Relaxed structures from a DFT study of interstitial F in amorphous In-Zn oxide (In:Zn = 2:1)

They can include metastable forms and reference structures, such as a clean host or a free molecule. Learned potentials proposed many of the starting structures, and made any amorphous part.

A periodic cell (FIn48O96Zn24, charge -1), relaxed in r2SCAN:
169
Lattice="12.9793 0 0 0 12.9793 0 0 0 12.9793" pbc="T T T"
O 10.565 5.183 0.061
O 0.774 4.445 0.194
In 7.421 1.64 0.298
O 0.59 1.806 0.434
Zn 10.383 3.292 0.45
O 2.285 6.968 0.548
In 4.348 7.612 0.505
In 12.58 10.97 0.52
O 4.794 5.591 0.623
In 10.349 8.646 0.578
O 10.954 12.536 0.657
Zn 7.686 6.803 0.794
O 12.114 7.193 0.828
Zn 7.207 9.927 0.846
O 9.03 10.498 0.801
O 5.33 1.411 0.946
In 2.741 4.892 1.007
O 8.582 3.12 1.091
O 6.343 8.201 1.071
O 4.012 9.631 1.115
Zn 1.997 0.525 1.242
O 7.713 0.156 1.78
Zn 0.816 7.263 1.836
In 5.636 12.337 1.761
O 9.31 7.354 1.948
O 11.499 9.796 1.911
In 0.435 3.207 1.988
In 2.317 10.434 2.044
O 0.807 11.978 1.952
O 11.354 3.746 2.21
In 10.885 5.884 2.157
O 3.511 12.305 2.212
In 9.645 12.086 2.287
O 7.241 5.778 2.549
O 2.208 1.98 2.601
O 3.892 4.071 2.644
O 1.117 5.294 2.588
Zn 8.21 4.066 2.697
O 6.473 10.586 2.683
In 4.325 2.058 2.812
In 5.25 5.567 2.845
O 3.986 7.258 2.923
In 5.119 9.041 2.915
O 1.163 8.824 3.026
O 9.697 1.135 3.503
Zn 12.864 12.725 3.508
O 12.768 1.788 3.587
O 5.521 0.495 3.654
O 11.897 6.991 3.705
In 12.011 9.151 3.758
O 11.265 11.735 3.845
In 7.578 0.974 3.889
O 9.536 5.185 3.922
In 8.364 7.097 3.916
In 10.952 2.67 4.045
O 7.262 3.044 4.039
O 3.522 10.105 3.987
O 8.493 11.863 4.1
Zn 3.406 12.336 4.111
Zn 2.606 8.126 4.271
O 6.483 8.204 4.334
In 0.419 5.737 4.484
In 7.482 10.141 4.534
O 9.216 8.941 4.665
In 1.524 2.014 4.782
O 1.357 12.843 4.831
O 3.683 2.152 4.897
O 5.395 5.052 4.907
O 11.937 4.249 5.176
O 1.623 4.169 5.282
In 10.055 12.624 5.32
Zn 7.288 4.321 5.448
In 3.655 4.165 5.661
O 1.384 7.196 5.663
O 7.658 6.24 5.846
O 12.011 9.433 5.787
O 3.882 8.124 5.863
O 10.793 1.539 5.994
In 10.281 5.225 5.981
In 5.58 6.916 5.957
O 3.638 12.287 6.005
O 8.042 0.709 6.059
In 4.036 10.203 6.106
O 6.217 10.677 6.12
Zn 4.313 1.17 6.414
In 10.087 9.295 6.596
O 10.158 7.119 6.793
Zn 0.459 8.619 6.767
In 1.507 12.103 6.79
O 8.765 3.994 6.873
Zn 0.259 4.088 6.889
Zn 6.774 12.486 6.887
O 0.863 2.197 6.976
O 1.893 10.037 7.01
O 9.825 11.386 7.01
Zn 2.748 6.97 7.123
O 4.153 5.601 7.172
In 9.18 2.017 7.303
Zn 12.149 1.362 7.395
O 3.6 2.894 7.381
Zn 8.071 7.117 7.557
O 5.439 0.645 7.831
O 11.656 4.885 7.818
O 12.695 12.543 7.764
O 6.022 7.592 7.89
O 8.419 9.045 7.893
F 1.589 5.215 8.027
In 6.452 9.685 8.162
O 4.388 10.285 8.229
O 0.004 7.787 8.488
O 6.509 3.612 8.606
In 11.06 6.84 8.645
O 2.503 12.828 8.551
In 2.246 1.922 8.686
O 10.926 2.124 8.732
O 6.994 11.633 8.671
In 4.5 4.222 8.758
Zn 8.17 4.533 8.831
In 9.079 11.812 8.894
O 8.329 1.059 8.985
O 2.856 7.673 8.988
In 2.466 9.752 9.098
In 4.436 12.212 9.157
O 8.686 6.397 9.29
O 10.541 8.8 9.374
In 6.319 1.746 9.495
Zn 1.146 6.473 9.538
In 11.582 3.878 9.734
In 4.896 7.535 9.811
O 0.696 10.552 9.848
In 12.835 12.601 9.821
O 3.956 2.418 9.944
O 0.71 1.715 10.084
O 9.34 3.768 10.236
In 8.57 8.626 10.239
O 6.456 8.891 10.215
O 10.65 12.557 10.199
O 4.773 5.535 10.334
In 12.321 9.091 10.353
In 9.692 1.605 10.536
O 0.476 4.579 10.497
O 11.169 5.913 10.512
O 5.542 0.167 10.686
O 8.525 10.762 10.699
O 3.432 10.961 10.653
O 0.557 7.526 11.157
Zn 6.99 11.944 11.256
In 9.244 5.645 11.421
O 6.305 2.641 11.625
O 3.914 8.369 11.566
In 1.313 2.955 11.724
O 8.428 0.408 11.848
Zn 2.005 11.716 11.772
O 11.118 2.348 11.883
O 0.1 12.364 11.866
In 4.335 1.601 11.978
In 5.628 4.59 11.977
O 9.114 7.759 12.07
O 11.335 9.934 12.062
Zn 4.54 10.22 12.111
In 9.863 11.601 12.063
In 12.526 5.865 12.189
Zn 1.949 8.383 12.173
O 7.387 5.585 12.301
O 2.836 0.315 12.473
O 3.284 3.439 12.468
Zn 12.087 0.878 12.709
O 6.045 11.224 12.829
O 1.499 10.104 12.974

A periodic cell (FIn48O96Zn24, charge -1), relaxed in HSE06:
169
Lattice="12.9793 0 0 0 12.9793 0 0 0 12.9793" pbc="T T T"
O 10.571 5.162 0.042
O 0.776 4.435 0.235
In 7.408 1.639 0.301
O 0.545 1.782 0.488
Zn 10.344 3.285 0.472
O 2.315 6.923 0.517
In 4.362 7.582 0.483
In 12.58 10.954 0.544
O 4.811 5.567 0.566
In 10.352 8.642 0.592
O 10.937 12.487 0.678
Zn 7.69 6.81 0.804
O 12.126 7.151 0.811
Zn 7.198 9.94 0.843
O 9.032 10.489 0.818
O 5.325 1.395 0.932
In 2.768 4.846 0.942
O 8.534 3.129 1.098
O 6.338 8.201 1.057
O 3.999 9.591 1.099
Zn 1.998 0.515 1.252
O 7.712 0.166 1.785
Zn 0.844 7.172 1.809
In 5.635 12.352 1.767
O 11.522 9.759 1.926
In 0.438 3.216 2.008
O 9.325 7.333 1.95
In 2.324 10.407 2.025
O 0.816 11.944 1.975
In 10.886 5.868 2.139
O 11.35 3.753 2.229
O 3.518 12.272 2.209
In 9.619 12.106 2.297
O 2.214 1.962 2.622
O 3.928 4.045 2.56
O 1.16 5.26 2.623
O 7.219 5.787 2.555
Zn 8.188 4.07 2.713
O 6.444 10.589 2.675
In 4.318 2.054 2.815
In 5.235 5.554 2.837
O 4.001 7.245 2.895
In 5.115 9.028 2.887
O 1.187 8.77 2.987
O 9.663 1.201 3.521
Zn 12.863 12.743 3.51
O 5.531 0.53 3.634
O 12.785 1.825 3.614
O 11.919 6.935 3.687
In 12.091 9.047 3.713
O 11.222 11.833 3.814
In 7.571 1.006 3.891
O 9.518 5.208 3.943
In 8.344 7.093 3.912
O 3.513 10.077 3.972
In 10.966 2.676 4.067
O 7.231 3.063 4.058
O 8.468 11.88 4.101
Zn 3.336 12.322 4.092
Zn 2.626 8.113 4.252
O 6.468 8.207 4.314
In 0.434 5.714 4.494
In 7.455 10.153 4.506
O 9.154 8.937 4.653
In 1.53 2.034 4.804
O 3.676 2.175 4.911
O 5.348 5.078 4.903
O 1.347 12.868 4.851
O 11.931 4.259 5.192
O 1.63 4.181 5.336
In 10.026 12.649 5.313
Zn 7.289 4.336 5.458
In 3.659 4.162 5.707
O 1.384 7.2 5.658
O 11.994 9.415 5.713
O 7.636 6.247 5.85
In 5.581 6.929 5.942
O 3.896 8.139 5.85
O 10.798 1.531 6.011
In 10.281 5.24 5.983
O 3.64 12.278 5.968
O 8.056 0.727 6.057
In 4.054 10.214 6.089
O 6.221 10.675 6.107
Zn 4.297 1.156 6.421
In 10.067 9.311 6.524
Zn 0.453 8.662 6.732
O 10.161 7.138 6.779
In 1.523 12.12 6.793
O 8.782 3.995 6.881
Zn 0.262 4.099 6.929
Zn 6.794 12.491 6.881
O 0.867 2.212 7.011
O 1.899 10.063 7.002
O 9.847 11.39 6.998
Zn 2.779 7.002 7.098
O 4.144 5.602 7.197
In 9.19 2.02 7.309
Zn 12.156 1.351 7.413
O 3.6 2.895 7.406
Zn 8.071 7.143 7.555
O 5.459 0.645 7.82
O 11.647 4.927 7.813
O 12.736 12.545 7.797
O 6.014 7.619 7.864
O 8.444 9.065 7.878
In 6.474 9.694 8.143
F 1.563 5.236 8.158
O 4.41 10.309 8.211
O 12.952 7.862 8.46
O 2.574 12.837 8.498
O 6.51 3.618 8.633
In 11.051 6.891 8.632
O 7.032 11.628 8.647
In 2.264 1.905 8.712
O 10.921 2.129 8.742
In 4.508 4.219 8.775
Zn 8.177 4.539 8.837
In 9.1 11.787 8.889
O 8.332 1.079 8.991
O 2.883 7.746 8.957
In 2.481 9.815 9.078
In 4.472 12.216 9.149
O 8.679 6.408 9.282
O 10.539 8.811 9.424
In 6.315 1.749 9.489
Zn 1.191 6.657 9.475
In 11.502 3.921 9.701
In 4.912 7.55 9.793
In 12.819 12.584 9.85
O 3.991 2.412 9.935
O 0.7 10.545 9.864
O 0.779 1.602 10.118
O 9.354 3.784 10.247
O 6.477 8.884 10.18
O 10.641 12.54 10.199
O 4.813 5.553 10.322
In 8.576 8.64 10.251
In 12.317 9.1 10.382
In 9.689 1.591 10.54
O 11.169 5.973 10.491
O 0.323 4.419 10.596
O 3.438 10.974 10.641
O 5.552 0.175 10.674
O 8.529 10.77 10.705
O 0.566 7.511 11.139
Zn 6.999 11.97 11.285
In 9.276 5.685 11.414
O 6.294 2.652 11.634
O 3.933 8.357 11.555
In 1.23 2.884 11.767
Zn 2 11.716 11.779
O 8.42 0.407 11.862
O 11.041 2.266 11.95
In 5.712 4.616 11.941
O 0.08 12.337 11.89
In 4.32 1.609 11.974
O 9.122 7.782 12.077
O 11.34 9.928 12.087
Zn 4.529 10.217 12.115
In 9.86 11.584 12.076
In 12.525 5.816 12.168
Zn 1.96 8.365 12.18
O 7.436 5.608 12.292
O 3.198 3.373 12.44
O 2.842 0.304 12.487
Zn 12.055 0.84 12.751
O 6.034 11.228 12.835
O 1.493 10.089 12.975
